Relaxed structures: Al0.1875Ga0.8125As/Al0.3125Ga0.6875As on GaAs(001)

Each layer is strained to the substrate's lattice, and an alloy is one quasirandom cell.

A superlattice of the two layers (Al13As48Ga35), relaxed in r2SCAN:
96
Lattice="7.9917 0 0 0 7.9917 0 0 0 33.9426" pbc="T T T"
Al 0.002 0.001 0.706
Ga 3.994 0 0.708
Ga 0.001 3.996 0.705
Ga 3.994 3.995 0.706
As 5.995 0 2.118
As 1.999 3.997 2.12
As 5.993 3.996 2.119
As 1.997 7.99 2.12
Ga 2 1.998 3.533
Ga 5.992 1.998 3.533
Ga 2 5.994 3.535
Ga 5.992 5.994 3.533
As 0 1.998 4.949
As 3.996 1.999 4.95
As 0 5.994 4.949
As 3.996 5.993 4.95
Al 0 0 6.357
Ga 3.996 0 6.366
Al 0 3.996 6.357
Ga 3.996 3.996 6.366
As 1.995 0 7.775
As 5.997 0 7.775
As 1.996 3.996 7.774
As 5.996 3.996 7.774
Ga 2.001 1.999 9.191
Ga 5.991 1.999 9.191
Ga 2.001 5.992 9.191
Ga 5.991 5.992 9.191
As 0 1.996 10.605
As 3.996 1.998 10.607
As 0 5.996 10.606
As 3.996 5.994 10.607
Al 0 0 12.019
Ga 3.996 0 12.022
Ga 0 3.996 12.016
Ga 3.996 3.996 12.02
As 1.997 0 13.433
As 5.995 0 13.433
As 1.998 3.995 13.432
As 5.994 3.996 13.432
Ga 2 1.999 14.848
Ga 5.992 1.999 14.848
Ga 2 5.992 14.846
Ga 5.992 5.992 14.847
As 0 1.997 16.265
As 3.996 1.996 16.266
As 0.001 5.995 16.263
As 3.995 5.995 16.265
Ga 3.995 3.997 17.677
Al 7.99 3.998 17.671
Al -0.001 7.99 17.676
Al 3.997 7.99 17.681
As 1.997 0 19.089
As 5.995 0.002 19.09
As 1.994 3.995 19.089
As 5.996 3.993 19.09
Ga 1.999 1.998 20.51
Al 5.992 1.997 20.506
Ga 1.999 5.993 20.506
Ga 5.993 5.993 20.505
As 3.998 1.998 21.921
As 7.989 1.999 21.919
As 3.997 5.994 21.92
As 7.991 5.993 21.919
Ga 0.002 3.997 23.334
Ga 3.994 3.997 23.334
Ga 0.002 7.991 23.334
Ga 3.994 7.991 23.334
As 1.999 0.002 24.749
As 5.993 0 24.747
As 1.998 3.995 24.748
As 5.994 3.996 24.747
Al 1.997 2 26.162
Ga 5.993 1.999 26.162
Ga 1.998 5.993 26.158
Ga 5.993 5.993 26.161
As 0.002 1.997 27.578
As 3.993 1.995 27.577
As 0.001 5.995 27.577
As 3.994 5.997 27.577
Al 3.999 0 28.995
Al 7.99 -0.001 28.99
Ga 3.996 3.998 28.99
Al 7.988 3.997 28.985
As 1.998 0 30.402
As 5.995 0.001 30.405
As 1.995 3.996 30.401
As 5.995 3.994 30.404
Ga 2 2 31.822
Al 5.993 1.999 31.819
Ga 1.999 5.992 31.819
Ga 5.993 5.991 31.82
As 3.998 1.998 33.234
As 7.99 1.998 33.234
As 0.001 5.995 33.236
As 3.996 5.994 33.235
